Relaxed structures: P42/mnm TaO2(110) on P42/mbc PdSe(100)

4 cells of TaO2(110) on 1 of PdSe(100), with [1-10] along [001]; the film is strained by +2.1% and +0.4% in the plane and −0.8% along its normal. The learned potential PET-MAD placed the film on the substrate, for up to three pairs of terminations. DFT then relaxed up to 6 Å on each side of the interface, with the rest of the substrate held and the rest of the film rigid, and the same atoms of each slab alone.

The interface (64 O, 48 Pd, 48 Se and 32 Ta atoms), relaxed in r2SCAN+rVV10:
192
Lattice="7.0256 0 0 0 11.6486 0 0 0 50.4" pbc="T T F"
Se 1.671 4.368 7.376
Se 5.366 4.371 7.376
Pd 0.004 2.457 7.556
Se 1.613 9.214 7.64
Se 5.416 9.216 7.639
Pd 1.483 6.805 7.971
Pd 5.555 6.807 7.972
Pd 3.52 2.9 8.071
Pd 3.514 10.689 8.105
Se 1.907 1.091 8.425
Se 5.128 1.085 8.424
Pd 0.005 4.519 9.274
Pd 0.001 9.864 9.408
Se 1.946 7.097 10.291
Se 5.078 7.098 10.29
Pd 3.512 9.012 10.536
Pd 3.514 5.29 10.814
Pd 1.729 1.302 10.869
Pd 5.3 1.301 10.868
Se 1.612 3.756 10.971
Se 5.418 3.758 10.969
Se 1.7 10.524 11.058
Se 5.325 10.523 11.059
Pd -0.001 7.308 11.737
Pd 0 4.311 12.729
Se 1.756 1.124 13.328
Se 5.269 1.124 13.328
Se 1.581 7.888 13.485
Se 5.444 7.888 13.485
Pd 1.756 10.335 13.518
Pd 5.269 10.335 13.518
Pd 3.513 6.35 13.717
Pd 3.513 2.697 13.864
Se 1.932 4.544 14.267
Se 5.094 4.544 14.267
Pd 0 1.66 14.901
Pd 0 7.484 15.331
Se 1.932 10.368 15.965
Se 5.094 10.368 15.965
Pd 3.513 8.522 16.369
Pd 3.513 0.525 16.515
Se 1.581 2.063 16.748
Se 5.444 2.063 16.748
Pd 1.756 4.51 16.714
Pd 5.269 4.51 16.714
Se 1.756 6.948 16.904
Se 5.269 6.948 16.904
Pd 0 10.135 17.503
Pd 0 1.513 18.554
Se 1.756 4.7 19.152
Se 5.269 4.7 19.152
Pd 1.756 7.138 19.343
Pd 5.269 7.138 19.343
Se 1.581 9.585 19.309
Se 5.444 9.585 19.309
Pd 3.513 11.123 19.542
Pd 3.513 3.127 19.688
Se 1.932 1.281 20.092
Se 5.094 1.281 20.092
Pd 0 4.165 20.726
Pd 0 9.989 21.155
Se 1.932 7.105 21.789
Se 5.094 7.105 21.789
Pd 3.513 8.951 22.193
Pd 3.513 5.299 22.339
Pd 1.756 1.314 22.538
Pd 5.269 1.314 22.538
Se 1.581 3.761 22.572
Se 5.444 3.761 22.572
Se 1.756 10.525 22.729
Se 5.269 10.525 22.729
Pd 0 7.338 23.327
Pd 0.008 4.301 24.396
Se 1.666 1.128 25.011
Se 5.236 1.119 24.974
Se 1.596 7.874 25.095
Se 5.407 7.868 25.083
Pd 5.225 10.314 25.145
Pd 1.66 10.325 25.161
Pd 3.476 6.318 25.371
Pd 3.452 2.68 25.565
Se 5.052 4.539 25.852
Se 1.863 4.517 26.042
Pd 6.937 1.623 26.649
Pd 7.001 7.408 26.871
Se 4.943 10.299 27.532
Se 1.815 10.263 27.652
Pd 3.33 0.493 27.915
Pd 3.387 8.404 27.981
Se 5.164 2.076 28.219
Pd 4.958 4.471 28.222
Se 5.278 6.94 28.41
Se 1.577 6.811 28.645
Se 1.413 1.934 28.665
Pd 1.573 4.4 28.759
Pd 0.114 10.562 29.332
O 4.526 3.817 30.25
O 4.452 0.32 30.29
O 4.476 9.449 30.296
O 3.969 6.252 30.517
Ta 4.631 2.046 30.984
Ta 4.856 7.812 31.045
Ta 1.074 0.684 31.168
O 6.594 2.034 31.248
Ta 1.235 6.168 31.151
O 6.83 7.842 31.168
Ta 1.119 3.388 31.328
O 2.632 2.034 31.386
O 6.633 5.051 31.387
O 2.386 7.946 31.418
Ta 1.126 9.35 31.463
O 6.578 10.8 31.493
O 2.5 10.77 31.631
Ta 4.529 10.761 31.814
O 2.559 4.835 31.887
Ta 4.58 4.96 31.868
O 4.67 0.829 32.735
O 4.669 3.213 32.732
O 4.739 9.034 32.735
O 4.895 6.667 32.785
O 0.996 0.669 33.181
O 1.012 6.459 33.191
O 0.899 3.502 33.319
O 0.898 9.374 33.372
Ta 4.507 0.501 34.664
Ta 0.975 1.995 34.743
Ta 4.518 3.596 34.669
Ta 1.005 5.085 34.723
Ta 4.526 6.322 34.688
Ta 0.972 7.779 34.746
O 3.059 7.873 34.731
Ta 4.519 9.402 34.676
Ta 0.995 10.943 34.747
O 3.051 2.046 34.755
O 5.981 2.034 34.842
O 2.958 4.935 34.9
O 6.065 4.926 34.911
O 6.009 7.895 34.877
O 2.951 10.751 34.89
O 6.047 10.766 34.904
O 1.016 0.609 36.23
O 1.016 3.521 36.23
O 1.016 6.433 36.23
O 1.016 9.345 36.23
O 4.531 0.61 36.762
O 4.531 3.522 36.762
O 4.531 6.434 36.762
O 4.531 9.346 36.762
Ta 4.526 2.064 38.177
Ta 4.526 4.977 38.177
Ta 4.526 7.889 38.177
Ta 4.526 10.801 38.177
Ta 1.013 0.609 38.258
O 2.513 2.063 38.291
O 6.537 2.063 38.306
Ta 1.013 3.521 38.258
O 2.513 4.975 38.291
O 6.537 4.976 38.306
Ta 1.013 6.433 38.258
O 2.513 7.887 38.291
O 6.537 7.888 38.306
Ta 1.013 9.345 38.258
O 2.513 10.8 38.291
O 6.537 10.8 38.306
O 4.512 0.611 39.683
O 4.512 3.523 39.683
O 4.512 6.435 39.683
O 4.512 9.347 39.683
O 1.034 0.606 40.371
O 1.034 3.518 40.371
O 1.034 6.43 40.371
O 1.034 9.343 40.371
Ta 4.551 0.598 41.536
Ta 4.551 3.51 41.536
Ta 4.551 6.422 41.536
Ta 4.551 9.335 41.536
Ta 1.048 2.062 41.845
Ta 1.048 4.975 41.845
Ta 1.048 7.887 41.845
Ta 1.048 10.799 41.845
O 3.143 2.058 41.971
O 5.963 2.057 41.954
O 3.143 4.97 41.971
O 5.963 4.97 41.954
O 3.143 7.882 41.971
O 5.963 7.882 41.954
O 3.143 10.794 41.971
O 5.963 10.794 41.954
O 1.029 0.605 43.068
O 1.029 3.518 43.068
O 1.029 6.43 43.068
O 1.029 9.342 43.068

The strained slab of P42/mnm TaO2(110) alone (64 O and 32 Ta atoms), relaxed in r2SCAN+rVV10:
96
Lattice="7.0256 0 0 0 11.6486 0 0 0 26.88" pbc="T T F"
O 4.572 0.542 6.87
O 4.572 3.522 6.873
O 4.571 6.366 6.87
O 4.572 9.347 6.873
O 6.602 2.033 7.95
O 6.602 7.858 7.949
O 2.545 2.034 7.959
Ta 4.572 2.027 8.026
O 2.546 7.858 7.959
Ta 4.572 7.851 8.026
Ta 4.575 4.944 8.128
O 2.463 4.968 8.069
O 6.682 4.968 8.065
O 2.463 10.793 8.069
Ta 4.575 10.768 8.128
O 6.682 10.793 8.065
Ta 1.06 3.4 8.282
Ta 1.06 9.224 8.282
Ta 1.06 0.684 8.409
Ta 1.06 6.508 8.409
O 4.575 0.599 9.535
O 4.575 3.459 9.541
O 4.575 6.423 9.535
O 4.575 9.283 9.541
O 1.053 3.555 10.139
O 1.052 9.379 10.139
O 1.055 0.589 10.258
O 1.055 6.414 10.258
O 3.014 1.981 11.564
O 6.128 1.982 11.568
O 3.116 4.936 11.64
O 6.025 4.936 11.642
O 3.014 7.805 11.564
O 6.128 7.807 11.568
O 3.116 10.761 11.64
O 6.025 10.76 11.642
Ta 4.572 0.686 11.654
Ta 1.059 2.199 11.703
Ta 4.572 3.382 11.656
Ta 1.059 4.899 11.713
Ta 4.572 6.511 11.654
Ta 1.059 8.024 11.703
Ta 4.572 9.206 11.656
Ta 1.059 10.723 11.713
O 1.057 0.608 13.164
O 1.057 3.52 13.164
O 1.057 6.433 13.164
O 1.057 9.345 13.164
O 4.571 0.609 13.696
O 4.571 3.521 13.696
O 4.571 6.433 13.696
O 4.571 9.345 13.696
Ta 4.566 2.064 15.111
Ta 4.566 4.976 15.111
Ta 4.566 7.888 15.111
Ta 4.566 10.8 15.111
Ta 1.054 0.608 15.191
O 2.554 2.062 15.225
O 6.577 2.062 15.24
Ta 1.054 3.52 15.191
O 2.554 4.974 15.225
O 6.577 4.975 15.24
Ta 1.054 6.432 15.191
O 2.554 7.886 15.225
O 6.577 7.887 15.24
Ta 1.054 9.345 15.191
O 2.554 10.799 15.225
O 6.577 10.799 15.24
O 4.552 0.61 16.617
O 4.552 3.522 16.617
O 4.552 6.434 16.617
O 4.552 9.346 16.617
O 1.075 0.605 17.305
O 1.075 3.517 17.305
O 1.075 6.429 17.305
O 1.075 9.342 17.305
Ta 4.592 0.597 18.47
Ta 4.592 3.509 18.47
Ta 4.592 6.422 18.47
Ta 4.592 9.334 18.47
Ta 1.089 2.062 18.779
Ta 1.089 4.974 18.779
Ta 1.089 7.886 18.779
Ta 1.089 10.798 18.779
O 3.184 2.057 18.905
O 6.003 2.057 18.888
O 3.184 4.969 18.905
O 6.003 4.969 18.888
O 3.184 7.881 18.905
O 6.003 7.881 18.888
O 3.184 10.793 18.905
O 6.003 10.793 18.888
O 1.069 0.605 20.002
O 1.069 3.517 20.002
O 1.069 6.429 20.002
O 1.069 9.341 20.002

The interface (64 O, 48 Pd, 48 Se and 32 Ta atoms), relaxed in r2SCAN+rVV10:
192
Lattice="7.0256 0 0 0 11.6486 0 0 0 50.4" pbc="T T F"
Se 1.78 7.218 7.164
Se 5.25 7.223 7.162
Pd 0.002 9.276 7.411
Pd 3.514 8.939 7.7
Se 1.684 3.9 7.958
Se 5.345 3.899 7.958
Pd 3.518 5.539 8.017
Pd 2.09 1.53 8.102
Pd 4.935 1.529 8.103
Se 1.841 10.659 8.098
Se 5.189 10.658 8.098
Pd 0.001 7.146 8.93
Pd 0 4.352 9.718
Se 1.779 1.137 10.464
Se 5.246 1.135 10.465
Se 1.63 7.893 10.608
Se 5.395 7.891 10.608
Pd 1.884 10.357 10.565
Pd 5.144 10.355 10.565
Pd 3.512 6.336 10.83
Pd 3.512 2.723 10.941
Se 1.898 4.541 11.331
Se 5.126 4.541 11.333
Pd 0 1.66 11.974
Pd 0 7.484 12.403
Se 1.932 10.368 13.037
Se 5.094 10.368 13.037
Pd 3.513 8.522 13.441
Pd 3.513 0.525 13.587
Se 1.581 2.063 13.82
Se 5.444 2.063 13.82
Pd 1.756 4.51 13.786
Pd 5.269 4.51 13.786
Se 1.756 6.948 13.976
Se 5.269 6.948 13.976
Pd 0 10.135 14.575
Pd 0 1.513 15.626
Se 1.756 4.7 16.224
Se 5.269 4.7 16.224
Pd 1.756 7.138 16.415
Pd 5.269 7.138 16.415
Se 1.581 9.585 16.381
Se 5.444 9.585 16.381
Pd 3.513 11.123 16.614
Pd 3.513 3.127 16.76
Se 1.932 1.281 17.164
Se 5.094 1.281 17.164
Pd 0 4.165 17.798
Pd 0 9.989 18.227
Se 1.932 7.105 18.861
Se 5.094 7.105 18.861
Pd 3.513 8.951 19.265
Pd 3.513 5.299 19.412
Pd 1.756 1.314 19.611
Pd 5.269 1.314 19.611
Se 1.581 3.761 19.644
Se 5.444 3.761 19.644
Se 1.756 10.525 19.801
Se 5.269 10.525 19.801
Pd 0 7.338 20.399
Pd 0 4.311 21.45
Se 1.756 1.124 22.049
Se 5.269 1.124 22.049
Se 1.581 7.888 22.205
Se 5.444 7.888 22.205
Pd 1.756 10.335 22.239
Pd 5.269 10.335 22.239
Pd 3.513 6.35 22.438
Pd 3.513 2.697 22.585
Se 1.932 4.544 22.988
Se 5.094 4.544 22.988
Pd 0 1.66 23.622
Pd 7.024 7.45 24.092
Se 4.979 10.306 24.659
Se 1.75 10.34 24.779
Pd 3.396 0.481 25.107
Se 5.252 2.105 25.221
Pd 3.348 8.52 25.246
Se 1.618 2.114 25.412
Pd 5.039 4.538 25.405
Pd 1.979 4.508 25.455
Se 5.16 6.951 25.58
Se 1.61 6.91 25.872
Pd 6.781 10.201 26.361
Pd 6.793 1.469 26.929
Se 4.89 4.745 27.801
Se 4.895 9.657 27.753
Pd 4.95 7.244 27.967
Pd 2.982 11.22 28.017
Se 4.697 1.442 28.114
Pd 2.982 3.294 28.161
Pd 0.844 7.289 28.58
Se 1.416 1.408 28.843
Se 1.024 9.755 28.767
Se 1.182 4.856 28.997
Pd 6.445 3.205 29.095
O 4.24 7.402 30.251
O 4.186 10.247 30.348
O 4.038 1.755 30.624
O 4.171 4.315 30.561
Ta 0.709 7.422 31.028
O 6.269 0.067 31.351
Ta 0.677 1.675 31.372
Ta 0.695 10.257 31.367
O 2.143 0.02 31.541
Ta 4.186 0.145 31.454
Ta 0.659 4.378 31.492
Ta 4.148 5.892 31.455
O 6.306 5.988 31.485
O 2.14 6.039 31.613
Ta 4.19 8.824 31.553
O 6.28 8.765 31.587
O 2.163 8.755 31.66
O 6.138 3.028 31.896
O 2.162 3.059 31.86
Ta 4.189 3.018 32.154
O 4.244 7.397 33.004
O 4.239 10.252 32.981
O 4.268 1.24 33.087
O 4.202 4.8 33.081
O 0.664 1.501 33.434
O 0.658 10.245 33.478
O 0.669 4.505 33.656
O 0.666 7.381 33.812
Ta 0.675 0.141 34.967
O 2.717 0.058 35.018
O 5.674 0.055 35.05
Ta 4.188 1.703 34.992
Ta 0.672 2.815 34.96
Ta 4.188 4.332 34.999
Ta 0.676 5.887 35.029
Ta 4.194 7.459 34.967
Ta 0.675 8.958 34.958
Ta 4.196 10.21 34.973
O 2.584 3.076 35.113
O 5.783 3.075 35.127
O 2.716 5.947 35.075
O 5.665 5.941 35.09
O 2.652 8.819 35.149
O 5.731 8.816 35.177
O 0.679 1.54 36.477
O 0.679 4.452 36.477
O 0.679 7.364 36.477
O 0.679 10.276 36.477
O 4.193 1.54 37.009
O 4.193 4.452 37.009
O 4.193 7.364 37.009
O 4.193 10.277 37.009
Ta 4.189 0.083 38.425
Ta 4.189 2.995 38.425
Ta 4.189 5.907 38.425
Ta 4.189 8.819 38.425
O 2.176 0.082 38.539
Ta 0.676 1.54 38.505
O 2.176 2.994 38.539
Ta 0.676 4.452 38.505
O 2.176 5.906 38.539
Ta 0.676 7.364 38.505
O 2.176 8.818 38.539
Ta 0.676 10.276 38.505
O 6.2 0.082 38.554
O 6.2 2.994 38.554
O 6.2 5.906 38.554
O 6.2 8.818 38.554
O 4.175 1.541 39.931
O 4.175 4.453 39.931
O 4.175 7.366 39.931
O 4.175 10.278 39.931
O 0.697 1.537 40.618
O 0.697 4.449 40.618
O 0.697 7.361 40.618
O 0.697 10.273 40.618
Ta 4.214 1.529 41.783
Ta 4.214 4.441 41.783
Ta 4.214 7.353 41.783
Ta 4.214 10.265 41.783
Ta 0.711 0.081 42.092
Ta 0.711 2.993 42.092
Ta 0.711 5.905 42.092
Ta 0.711 8.817 42.092
O 2.806 0.076 42.218
O 5.626 0.076 42.201
O 2.806 2.988 42.218
O 5.626 2.988 42.201
O 2.806 5.901 42.218
O 5.626 5.9 42.201
O 2.806 8.813 42.218
O 5.626 8.812 42.201
O 0.692 1.536 43.316
O 0.692 4.448 43.316
O 0.692 7.36 43.316
O 0.692 10.272 43.316
